Relaxed structures: P4/nmm PbClF(001) on Pnma Sb2S3(100)

8 cells of PbClF(001) on 3 of Sb2S3(100), with [1-10] along [001]; the film is strained by −0.4% and −2.9% in the plane and +2.5% along its normal. The learned potential PET-MAD placed the film on the substrate, for up to three pairs of terminations. DFT then relaxed up to 6 Å on each side of the interface, with the rest of the substrate held and the rest of the film rigid, and the same atoms of each slab alone.

The interface (48 Cl, 48 F, 48 Pb, 72 S and 48 Sb atoms), relaxed in r2SCAN+rVV10:
264
Lattice="0 11.2201 0 -11.5166 0 0 0 0 57.6" pbc="T T F"
S -10.566 2.081 6.528
S -6.727 2.081 6.528
S -2.888 2.081 6.528
Sb -8.645 0.428 7.218
Sb -4.806 0.428 7.218
Sb -0.967 0.428 7.218
S -8.645 4.945 7.269
S -4.807 4.945 7.269
S -0.968 4.945 7.269
S -10.561 9.772 8.345
S -6.722 9.772 8.345
S -2.883 9.772 8.345
Sb -10.565 3.829 8.456
Sb -6.726 3.829 8.456
Sb -2.887 3.829 8.456
Sb -8.642 7.598 9.206
Sb -4.803 7.598 9.206
Sb -0.964 7.598 9.206
S -8.642 1.307 9.488
S -4.803 1.307 9.488
S -0.964 1.307 9.488
S -10.562 6.249 10.24
S -6.724 6.249 10.24
S -2.885 6.249 10.24
Sb -10.568 10.801 10.581
Sb -6.729 10.801 10.581
Sb -2.89 10.801 10.581
S -8.643 9.023 11.257
S -4.805 9.023 11.257
S -0.966 9.023 11.257
S -10.557 3.47 12.259
S -6.718 3.47 12.259
S -2.879 3.47 12.259
Sb -8.637 5.224 12.911
Sb -4.799 5.224 12.911
Sb -0.96 5.224 12.911
S -8.637 0.681 13.183
S -4.799 0.681 13.183
S -0.96 0.681 13.183
S -10.557 6.979 14.031
S -6.718 6.979 14.031
S -2.879 6.979 14.031
Sb -10.557 1.948 14.276
Sb -6.718 1.948 14.276
Sb -2.879 1.948 14.276
Sb -8.637 9.272 14.932
Sb -4.799 9.272 14.932
Sb -0.96 9.272 14.932
S -8.637 4.241 15.177
S -4.799 4.241 15.177
S -0.96 4.241 15.177
S -10.557 10.539 16.025
S -6.718 10.539 16.025
S -2.879 10.539 16.025
Sb -10.557 5.997 16.297
Sb -6.718 5.997 16.297
Sb -2.879 5.997 16.297
S -8.637 7.751 16.95
S -4.799 7.751 16.95
S -0.96 7.751 16.95
S -10.557 2.14 17.98
S -6.718 2.14 17.98
S -2.879 2.14 17.98
Sb -8.637 0.387 18.633
Sb -4.799 0.387 18.633
Sb -0.96 0.387 18.633
S -8.637 4.929 18.904
S -4.799 4.929 18.904
S -0.96 4.929 18.904
S -10.557 9.851 19.753
S -6.718 9.851 19.753
S -2.879 9.851 19.753
Sb -10.557 3.662 19.998
Sb -6.718 3.662 19.998
Sb -2.879 3.662 19.998
Sb -8.637 7.558 20.654
Sb -4.799 7.558 20.654
Sb -0.96 7.558 20.654
S -8.637 1.369 20.898
S -4.799 1.369 20.898
S -0.96 1.369 20.898
S -10.557 6.291 21.747
S -6.718 6.291 21.747
S -2.879 6.291 21.747
Sb -10.557 10.834 22.019
Sb -6.718 10.834 22.019
Sb -2.879 10.834 22.019
S -8.637 9.08 22.671
S -4.799 9.08 22.671
S -0.96 9.08 22.671
S -10.577 3.404 23.668
S -6.69 3.404 23.673
S -2.873 3.409 23.714
Sb -8.632 5.174 24.311
Sb -4.793 5.202 24.343
Sb -0.948 5.203 24.34
S -8.631 0.681 24.636
S -4.767 0.622 24.7
S -0.978 0.624 24.696
S -10.547 6.922 25.422
S -6.721 6.919 25.429
S -2.872 6.909 25.462
Sb -10.546 1.968 25.718
Sb -6.717 1.965 25.721
Sb -2.873 1.965 25.745
Sb -8.634 9.427 26.358
S -8.632 4.146 26.549
Sb -4.792 9.412 26.471
Sb -0.96 9.414 26.469
S -4.82 4.186 26.594
S -0.931 4.191 26.593
S -10.54 10.568 27.582
S -6.729 10.568 27.582
Sb -10.536 6.034 27.692
Sb -6.732 6.03 27.698
Sb -2.879 5.981 27.718
S -2.876 10.512 27.696
S -8.632 7.792 28.293
S -0.945 7.649 28.386
S -4.811 7.652 28.39
Cl -5.748 3.894 30.916
Cl -0.016 3.893 30.919
Cl -8.641 1.016 30.95
Cl -2.883 1.073 30.972
Cl -2.883 6.626 31.119
Cl -11.508 9.529 31.089
Cl -5.775 9.53 31.089
Cl -8.641 6.535 31.18
Pb -11.514 1.057 32.113
Pb -5.774 1.057 32.114
Pb -5.746 6.661 32.141
Pb -0.021 6.662 32.141
Pb -8.643 9.491 32.083
Pb -2.884 9.504 32.09
Pb -8.643 3.818 32.167
Pb -2.885 3.826 32.159
F -10.091 2.439 33.645
F -7.193 2.441 33.645
F -4.323 2.458 33.637
F -1.444 2.459 33.638
F -10.098 5.233 33.643
F -7.184 5.234 33.642
F -4.334 5.258 33.642
F -1.432 5.256 33.641
F -10.09 8.062 33.642
F -7.196 8.062 33.642
F -4.318 8.075 33.635
F -1.449 8.074 33.636
F -10.065 10.882 33.617
F -7.219 10.882 33.616
F -4.314 10.891 33.617
F -1.453 10.892 33.614
Pb -8.642 6.667 35.124
Pb -2.883 6.674 35.139
Pb -5.766 9.468 35.119
Pb -0.003 9.469 35.12
Pb -8.642 1.041 35.157
Pb -2.883 1.048 35.15
Pb -5.761 3.856 35.165
Pb -0.005 3.855 35.166
Cl -5.762 1.051 36.226
Cl -0.004 1.051 36.226
Cl -8.642 3.856 36.226
Cl -2.883 3.856 36.226
Cl -5.762 6.661 36.226
Cl -0.004 6.661 36.226
Cl -8.642 9.466 36.226
Cl -2.883 9.466 36.226
Cl -8.643 1.05 38.4
Cl -2.885 1.05 38.4
Cl -5.764 3.855 38.4
Cl -0.005 3.855 38.4
Cl -8.643 6.66 38.4
Cl -2.885 6.66 38.4
Cl -5.764 9.465 38.4
Cl -0.005 9.465 38.4
Pb -5.766 1.049 39.484
Pb -0.008 1.049 39.484
Pb -8.645 3.854 39.484
Pb -2.887 3.854 39.484
Pb -5.766 6.659 39.484
Pb -0.008 6.659 39.484
Pb -8.645 9.464 39.484
Pb -2.887 9.464 39.484
F -10.083 2.45 40.996
F -7.206 2.45 41
F -4.325 2.45 40.996
F -1.448 2.45 41
F -10.085 5.255 41
F -7.204 5.255 40.996
F -4.327 5.255 41
F -1.446 5.255 40.996
F -10.083 8.06 40.996
F -7.206 8.06 41
F -4.325 8.06 40.996
F -1.448 8.06 41
F -10.085 10.865 41
F -7.204 10.865 40.996
F -4.327 10.865 41
F -1.446 10.865 40.996
Pb -8.642 1.052 42.511
Pb -2.883 1.052 42.511
Pb -5.763 3.857 42.511
Pb -0.004 3.857 42.511
Pb -8.642 6.662 42.511
Pb -2.883 6.662 42.511
Pb -5.763 9.467 42.511
Pb -0.004 9.467 42.511
Cl -5.762 1.051 43.596
Cl -0.004 1.051 43.596
Cl -8.642 3.856 43.596
Cl -2.883 3.856 43.596
Cl -5.762 6.661 43.596
Cl -0.004 6.661 43.596
Cl -8.642 9.466 43.596
Cl -2.883 9.466 43.596
Cl -8.643 1.05 45.77
Cl -2.885 1.05 45.77
Cl -5.764 3.855 45.77
Cl -0.005 3.855 45.77
Cl -8.643 6.66 45.77
Cl -2.885 6.66 45.77
Cl -5.764 9.465 45.77
Cl -0.005 9.465 45.77
Pb -5.765 1.05 46.868
Pb -0.007 1.05 46.868
Pb -8.644 3.855 46.868
Pb -2.886 3.855 46.868
Pb -5.765 6.66 46.868
Pb -0.007 6.66 46.868
Pb -8.644 9.465 46.868
Pb -2.886 9.465 46.868
F -10.081 2.452 48.386
F -7.202 2.453 48.38
F -4.322 2.452 48.386
F -1.444 2.453 48.38
F -10.081 5.258 48.38
F -7.201 5.257 48.386
F -4.323 5.258 48.38
F -1.443 5.257 48.386
F -10.081 8.062 48.386
F -7.202 8.063 48.38
F -4.322 8.062 48.386
F -1.444 8.063 48.38
F -10.081 10.868 48.38
F -7.201 10.867 48.386
F -4.323 10.868 48.38
F -1.443 10.867 48.386
Pb -8.646 1.053 49.908
Pb -2.888 1.053 49.908
Pb -5.767 3.858 49.908
Pb -0.009 3.858 49.908
Pb -8.646 6.663 49.908
Pb -2.888 6.663 49.908
Pb -5.767 9.468 49.908
Pb -0.009 9.468 49.908
Cl -5.759 1.054 51.043
Cl 0 1.054 51.043
Cl -8.638 3.859 51.043
Cl -2.879 3.859 51.043
Cl -5.759 6.664 51.043
Cl 0 6.664 51.043
Cl -8.638 9.469 51.043
Cl -2.879 9.469 51.043

The strained slab of P4/nmm PbClF(001) alone (48 Cl, 48 F and 48 Pb atoms), relaxed in r2SCAN+rVV10:
144
Lattice="0 11.2201 0 -11.5166 0 0 0 0 33.6" pbc="T T F"
Cl -8.644 1.049 6.794
Cl -2.883 1.048 6.792
Cl -5.759 3.853 6.795
Cl -0.002 3.855 6.797
Cl -8.641 6.658 6.791
Cl -2.88 6.661 6.792
Cl -5.76 9.462 6.793
Cl -0.003 9.466 6.796
Pb -5.767 1.047 7.917
Pb -0.007 1.051 7.919
Pb -8.641 3.855 7.918
Pb -2.885 3.853 7.916
Pb -5.764 6.658 7.917
Pb -0.005 6.659 7.92
Pb -8.644 9.463 7.918
Pb -2.883 9.465 7.918
F -7.206 2.449 9.427
F -4.323 2.449 9.424
F -10.079 2.452 9.427
F -1.445 2.453 9.426
F -10.081 5.256 9.427
F -7.201 5.258 9.425
F -4.323 5.253 9.426
F -1.447 5.255 9.425
F -10.082 8.059 9.429
F -7.202 8.06 9.427
F -4.321 8.062 9.424
F -1.446 8.058 9.427
F -10.084 10.866 9.427
F -7.204 10.863 9.426
F -4.321 10.867 9.427
F -1.444 10.867 9.425
Pb -8.641 1.048 10.937
Pb -2.883 1.05 10.937
Pb -5.765 3.853 10.936
Pb -0.005 3.855 10.936
Pb -8.641 6.658 10.937
Pb -2.885 6.658 10.938
Pb -5.763 9.464 10.936
Pb -0.006 9.464 10.936
Cl -5.763 1.05 12.029
Cl -0.004 1.05 12.029
Cl -8.642 3.855 12.029
Cl -2.884 3.855 12.029
Cl -5.763 6.66 12.029
Cl -0.004 6.66 12.029
Cl -8.642 9.465 12.029
Cl -2.884 9.465 12.029
Cl -8.643 1.049 14.203
Cl -2.885 1.049 14.203
Cl -5.764 3.854 14.203
Cl -0.006 3.854 14.203
Cl -8.643 6.659 14.203
Cl -2.885 6.659 14.203
Cl -5.764 9.464 14.203
Cl -0.006 9.464 14.203
Pb -5.766 1.048 15.288
Pb -0.008 1.048 15.288
Pb -8.646 3.853 15.288
Pb -2.887 3.853 15.288
Pb -5.766 6.658 15.288
Pb -0.008 6.658 15.288
Pb -8.646 9.463 15.288
Pb -2.887 9.463 15.288
F -10.084 2.449 16.8
F -7.207 2.449 16.804
F -4.325 2.449 16.8
F -1.448 2.449 16.804
F -10.086 5.254 16.804
F -7.204 5.254 16.8
F -4.327 5.254 16.804
F -1.446 5.254 16.8
F -10.084 8.059 16.8
F -7.207 8.059 16.804
F -4.325 8.059 16.8
F -1.448 8.059 16.804
F -10.086 10.864 16.804
F -7.204 10.864 16.8
F -4.327 10.864 16.804
F -1.446 10.864 16.8
Pb -8.642 1.051 18.314
Pb -2.884 1.051 18.314
Pb -5.763 3.856 18.314
Pb -0.004 3.856 18.314
Pb -8.642 6.661 18.314
Pb -2.884 6.661 18.314
Pb -5.763 9.466 18.314
Pb -0.004 9.466 18.314
Cl -5.763 1.05 19.399
Cl -0.004 1.05 19.399
Cl -8.642 3.855 19.399
Cl -2.884 3.855 19.399
Cl -5.763 6.66 19.399
Cl -0.004 6.66 19.399
Cl -8.642 9.465 19.399
Cl -2.884 9.465 19.399
Cl -8.643 1.049 21.573
Cl -2.885 1.049 21.573
Cl -5.764 3.854 21.573
Cl -0.006 3.854 21.573
Cl -8.643 6.659 21.573
Cl -2.885 6.659 21.573
Cl -5.764 9.464 21.573
Cl -0.006 9.464 21.573
Pb -5.766 1.049 22.672
Pb -0.007 1.049 22.672
Pb -8.645 3.854 22.672
Pb -2.886 3.854 22.672
Pb -5.766 6.659 22.672
Pb -0.007 6.659 22.672
Pb -8.645 9.464 22.672
Pb -2.886 9.464 22.672
F -10.081 2.451 24.19
F -7.202 2.451 24.184
F -4.323 2.451 24.19
F -1.444 2.451 24.184
F -10.082 5.256 24.184
F -7.202 5.256 24.19
F -4.323 5.256 24.184
F -1.443 5.256 24.19
F -10.081 8.061 24.19
F -7.202 8.062 24.184
F -4.323 8.061 24.19
F -1.444 8.062 24.184
F -10.082 10.867 24.184
F -7.202 10.866 24.19
F -4.323 10.867 24.184
F -1.443 10.866 24.19
Pb -8.647 1.052 25.712
Pb -2.888 1.052 25.712
Pb -5.768 3.857 25.712
Pb -0.009 3.857 25.712
Pb -8.647 6.662 25.712
Pb -2.888 6.662 25.712
Pb -5.768 9.467 25.712
Pb -0.009 9.467 25.712
Cl -5.759 1.053 26.846
Cl -0.001 1.053 26.846
Cl -8.638 3.858 26.846
Cl -2.88 3.858 26.846
Cl -5.759 6.663 26.846
Cl -0.001 6.663 26.846
Cl -8.638 9.468 26.846
Cl -2.88 9.468 26.846
